Relaxed crystal structures

YZn2 (Fd-3m), relaxed in r2SCAN+rVV10:
{"group": "Fd-3m", "origin": 2, "cell": {"a": 7.634}, "sites": [["Y", "8a", 0.125, 0.125, 0.125], ["Zn", "16d", 0.5, 0.5, 0.5]]}

AuBe2 (Fd-3m), relaxed in r2SCAN+rVV10:
{"group": "Fd-3m", "origin": 2, "cell": {"a": 6.39}, "sites": [["Au", "8a", 0.125, 0.125, 0.125], ["Be", "16d", 0.5, 0.5, 0.5]]}

LaOs2 (Fd-3m), relaxed in r2SCAN+rVV10:
{"group": "Fd-3m", "origin": 2, "cell": {"a": 7.696}, "sites": [["La", "8a", 0.125, 0.125, 0.125], ["Os", "16d", 0.5, 0.5, 0.5]]}

LiCu2 (Fd-3m), relaxed in r2SCAN+rVV10:
{"group": "Fd-3m", "origin": 2, "cell": {"a": 6.812}, "sites": [["Li", "8a", 0.125, 0.125, 0.125], ["Cu", "16d", 0.5, 0.5, 0.5]]}

ScOs2 (Fd-3m), relaxed in r2SCAN+rVV10:
{"group": "Fd-3m", "origin": 2, "cell": {"a": 7.334}, "sites": [["Sc", "8a", 0.125, 0.125, 0.125], ["Os", "16d", 0.5, 0.5, 0.5]]}
